Relaxed crystal structures

SiCO4 (I-4m2), relaxed in r2SCAN+rVV10:
{"group": "I-4m2", "cell": {"a": 2.864, "c": 17.423}, "sites": [["Si", "2a", 0, 0, 0], ["C", "2c", 0, 0.5, 0.25], ["O", "4f", 0, 0.5, 0.1833], ["O", "4f", 0, 0.5, 0.5469]]}

SiCO4 (P-3m1), relaxed in r2SCAN+rVV10:
{"group": "P-3m1", "cell": {"a": 5.261, "c": 14.757}, "sites": [["Si", "2d", "1/3", "2/3", 0.1094], ["Si", "2d", "1/3", "2/3", 0.891], ["O", "2d", "1/3", "2/3", 0.0002], ["O", "6i", 0.5001, 0.4999, 0.1456], ["C", "2c", 0, 0, 0.3257], ["O", "2c", 0, 0, 0.2474], ["O", "2c", 0, 0, 0.4047], ["C", "2d", "1/3", "2/3", 0.443], ["O", "2d", "1/3", "2/3", 0.3643], ["O", "2d", "1/3", "2/3", 0.5217]]}

SiCO4 (C2), relaxed in r2SCAN+rVV10:
{"group": "C2", "cell": {"a": 8.69, "b": 5.153, "c": 47.975, "beta": 90.18}, "sites": [["Si", "2a", 0, 0.47, 0], ["Si", "4c", 0.2619, 0.2474, 0.037], ["Si", "4c", 0.2397, 0.7505, 0.0738], ["Si", "4c", 0.0068, 0.4644, 0.1109], ["Si", "4c", 0.2606, 0.219, 0.1482], ["Si", "4c", 0.3195, 0.4744, 0.2017], ["Si", "4c", 0.1648, -0.0192, 0.2017], ["O", "4c", 0.13, 0.2838, 0.0135], ["O", "4c", 0.9226, 0.6561, 0.0232], ["O", "4c", 0.2868, 0.523, 0.0523], ["O", "4c", 0.2074, 0.024, 0.0585], ["O", "4c", 0.0823, 0.6724, 0.0897], ["O", "4c", 0.8828, 0.2823, 0.0952], ["O", "4c", 0.145, 0.288, 0.1231], ["O", "4c", 0.9211, 0.6139, 0.1359], ["O", "4c", 0.298, 0.4675, 0.1679], ["O", "4c", 0.1801, 0.0039, 0.168], ["O", "4c", 0.2091, 0.257, 0.2154], ["O", "4c", 0.2791, 0.7588, 0.2131], ["O", "4c", 0.4931, 0.4018, 0.2101], ["C", "4c", -0.0059, 0.509, 0.2803], ["O", "4c", -0.0111, 0.5122, 0.2562], ["O", "4c", -0.0007, 0.5059, 0.3046], ["C", "4c", 0.3328, 0.5068, 0.3146], ["O", "4c", 0.3347, 0.5068, 0.2904], ["O", "4c", 0.3311, 0.5068, 0.3388], ["C", "4c", 0.6659, 0.5067, 0.3507], ["O", "4c", 0.6668, 0.5065, 0.3265], ["O", "4c", 0.6649, 0.5068, 0.3749], ["C", "4c", -0.0005, 0.5068, 0.3894], ["O", "4c", 0.0005, 0.5068, 0.3652], ["O", "4c", -0.0015, 0.5068, 0.4136], ["C", "4c", 0.3331, 0.5068, 0.426], ["O", "4c", 0.3341, 0.5068, 0.4018], ["O", "4c", 0.332, 0.5068, 0.4502], ["C", "4c", 0.6665, 0.5068, 0.4628], ["O", "4c", 0.6674, 0.5068, 0.4385], ["O", "4c", 0.6655, 0.5068, 0.487], ["C", "2b", 0, 0.5068, 0.5], ["O", "4c", 0.001, 0.5068, 0.4758]]}

SiCO4 (C2), relaxed in r2SCAN+rVV10:
{"group": "C2", "cell": {"a": 8.515, "b": 5.126, "c": 49.656, "beta": 93.85}, "sites": [["Si", "2a", 0, 0.47, 0], ["Si", "4c", 0.2778, 0.2514, 0.036], ["Si", "4c", 0.2603, 0.754, 0.0716], ["Si", "4c", 0.0427, 0.4659, 0.1076], ["Si", "4c", 0.3131, 0.2268, 0.1438], ["Si", "4c", 0.3793, 0.5057, 0.1953], ["Si", "4c", 0.2253, 1.0112, 0.1955], ["O", "4c", 0.1402, 0.2836, 0.0121], ["O", "4c", 0.9383, 0.6559, 0.0234], ["O", "4c", 0.3062, 0.5305, 0.0505], ["O", "4c", 0.2256, 0.0315, 0.0569], ["O", "4c", 0.1024, 0.6716, 0.0858], ["O", "4c", 0.9073, 0.2809, 0.0937], ["O", "4c", 0.1913, 0.2912, 0.1185], ["O", "4c", 0.9738, 0.618, 0.1327], ["O", "4c", 0.3544, 0.4795, 0.1626], ["O", "4c", 0.2356, 0.0131, 0.163], ["O", "4c", 0.3481, 0.224, 0.2086], ["O", "4c", 0.2602, 0.7197, 0.2063], ["O", "4c", 0.5546, 0.6015, 0.2036], ["C", "4c", 0.1984, 0.492, 0.2595], ["O", "4c", 0.0654, 0.486, 0.2529], ["O", "4c", 0.3323, 0.498, 0.266], ["C", "4c", 0.3378, 0.9956, 0.2986], ["O", "4c", 0.2112, 0.996, 0.2883], ["O", "4c", 0.4642, 0.9953, 0.3089], ["C", "4c", 0.4652, 0.4954, 0.3385], ["O", "4c", 0.3345, 0.4953, 0.3301], ["O", "4c", 0.5961, 0.4954, 0.3467], ["C", "4c", 0.601, 0.9954, 0.3793], ["O", "4c", 0.4703, 0.9954, 0.371], ["O", "4c", 0.7317, 0.9954, 0.3877], ["C", "4c", 0.7342, 0.4954, 0.4195], ["O", "4c", 0.6044, 0.4954, 0.4106], ["O", "4c", 0.8641, 0.4954, 0.4283], ["C", "4c", 0.8666, 0.9955, 0.4597], ["O", "4c", 0.7363, 0.9954, 0.4511], ["O", "4c", 0.9968, 0.9955, 0.4683], ["C", "2b", 0, 0.4955, 0.5], ["O", "4c", 0.8697, 0.4955, 0.4914]]}

SiCO4 (P2/c), relaxed in r2SCAN+rVV10:
{"group": "P2/c", "cell": {"a": 5.259, "b": 13.916, "c": 10.544, "beta": 119.82}, "sites": [["Si", "4g", 0.1662, 0.1158, 0.1663], ["Si", "4g", 0.1663, 0.1158, 0.6665], ["C", "2e", 0, 0.5142, 0.25], ["C", "2f", 0.5, 0.3537, 0.25], ["C", "4g", 0.3505, 0.3324, 0.5565], ["O", "2e", 0, 0.1536, 0.25], ["O", "2e", 0, 0.8458, 0.25], ["O", "2f", 0.5, 0.1538, 0.25], ["O", "2f", 0.5, 0.845, 0.25], ["O", "4g", 0.0015, 0.154, 0.5001], ["O", "4g", 0.1681, 0.0001, 0.6663], ["O", "4g", 0.2211, 0.486, 0.8593], ["O", "4g", 0.2316, 0.366, 0.6136], ["O", "4g", 0.2458, 0.3537, 0.1836], ["O", "4g", 0.4695, 0.2974, 0.5004]]}
